Relaxed structures: Pm-3m ScF3(110) on Fm-3m Rb2Se(110)

2 cells of ScF3(110) on 1 of Rb2Se(110), with [1-10] along [1-10]; the film is strained by −0.9% and −0.9% in the plane and +0.8% along its normal. The learned potential PET-MAD placed the film on the substrate, for up to three pairs of terminations. DFT then relaxed up to 6 Å on each side of the interface, with the rest of the substrate held and the rest of the film rigid, and the same atoms of each slab alone.

The interface (42 F, 14 Rb, 14 Sc and 7 Se atoms), relaxed in r2SCAN+rVV10:
77
Lattice="5.6517 0 0 0 7.9927 0 0 0 51.84" pbc="T T F"
Rb 2.819 1.882 6.786
Rb 2.82 6.105 6.785
Se 5.64 7.99 6.993
Se 2.818 3.995 9.542
Rb 5.649 2.016 9.691
Rb 5.647 5.972 9.696
Se 0 0 12.472
Rb 2.826 1.998 12.472
Rb 2.826 5.994 12.472
Rb 0 1.998 15.297
Se 2.826 3.996 15.297
Rb 0 5.994 15.297
Se 0 0 18.123
Rb 2.826 1.998 18.123
Rb 2.826 5.994 18.123
Rb 0.014 2.029 20.925
Se 2.857 4 20.914
Rb 0.009 5.932 20.914
Se 5.493 7.922 23.649
Rb 2.782 1.968 23.695
Rb 2.707 6.023 23.875
F 1.05 3.917 24.64
F 2.361 0.173 25.578
Sc 0.531 0.023 26.192
F 0.126 2.033 26.378
Sc 0.437 3.989 26.442
F 0.722 5.958 26.397
F 4.343 4.206 27.346
F 4.564 7.799 27.496
F 1.761 3.771 27.833
F 1.621 0.171 27.985
Sc 3.294 0.009 29.033
F 3.542 2.023 29.018
Sc 3.313 3.997 29.126
F 3.238 5.977 29.096
F 1.908 3.995 30.518
F 4.734 3.995 30.518
F 1.908 7.992 30.518
F 4.734 7.992 30.518
F 0.495 1.997 31.955
Sc 0.495 3.995 31.955
F 0.495 5.993 31.955
Sc 0.495 7.992 31.955
F 1.908 3.995 33.392
F 4.734 3.995 33.392
F 1.908 7.992 33.392
F 4.734 7.992 33.392
F 3.321 1.997 34.83
Sc 3.321 3.995 34.83
F 3.321 5.993 34.83
Sc 3.321 7.992 34.83
F 1.908 3.995 36.267
F 4.734 3.995 36.267
F 1.908 7.992 36.267
F 4.734 7.992 36.267
F 0.495 1.997 37.704
Sc 0.495 3.995 37.704
F 0.495 5.993 37.704
Sc 0.495 7.992 37.704
F 1.908 3.995 39.141
F 4.734 3.995 39.141
F 1.908 7.992 39.141
F 4.734 7.992 39.141
F 3.313 1.997 40.543
F 3.313 5.993 40.543
Sc 3.324 0 40.568
Sc 3.324 3.996 40.568
F 1.86 0.003 41.961
F 1.86 3.999 41.961
F 4.545 0.003 42.134
F 4.545 3.999 42.134
Sc 0.512 0.007 43.384
F 0.248 2.003 43.357
Sc 0.512 4.004 43.384
F 0.248 6 43.357
F 1.218 0.01 45.072
F 1.218 4.006 45.072

The strained slab of Pm-3m ScF3(110) alone (42 F and 14 Sc atoms), relaxed in r2SCAN+rVV10:
56
Lattice="5.6517 0 0 0 7.9927 0 0 0 33.6" pbc="T T F"
F 0.519 3.998 6.514
F 0.535 7.99 6.515
Sc 0.517 3.994 8.331
Sc 0.523 7.991 8.331
F 0.216 1.995 8.517
F 0.817 5.992 8.523
F 2.048 0.239 9.598
F 2.036 3.751 9.607
F 4.644 4.232 9.6
F 4.656 7.75 9.609
F 3.516 1.994 11.143
Sc 3.345 3.992 11.101
F 3.172 5.99 11.139
Sc 3.346 7.988 11.101
F 1.933 3.992 12.527
F 4.758 3.992 12.527
F 1.933 7.988 12.527
F 4.758 7.988 12.527
F 0.52 1.993 13.964
Sc 0.52 3.992 13.964
F 0.52 5.99 13.964
Sc 0.52 7.988 13.964
F 1.933 3.992 15.402
F 4.758 3.992 15.402
F 1.933 7.988 15.402
F 4.758 7.988 15.402
F 3.345 1.993 16.839
Sc 3.345 3.992 16.839
F 3.345 5.99 16.839
Sc 3.345 7.988 16.839
F 1.933 3.992 18.276
F 4.758 3.992 18.276
F 1.933 7.988 18.276
F 4.758 7.988 18.276
F 0.52 1.993 19.713
Sc 0.52 3.992 19.713
F 0.52 5.99 19.713
Sc 0.52 7.988 19.713
F 1.933 3.992 21.151
F 4.758 3.992 21.151
F 1.933 7.988 21.151
F 4.758 7.988 21.151
F 3.338 1.993 22.552
Sc 3.349 3.992 22.577
F 3.338 5.989 22.552
Sc 3.349 7.989 22.577
F 1.884 -0.001 23.971
F 1.884 3.996 23.971
F 4.57 0 24.144
F 4.57 3.996 24.144
Sc 0.537 0.004 25.393
F 0.273 2 25.366
Sc 0.537 4 25.393
F 0.273 5.996 25.366
F 1.243 0.007 27.082
F 1.243 4.003 27.082
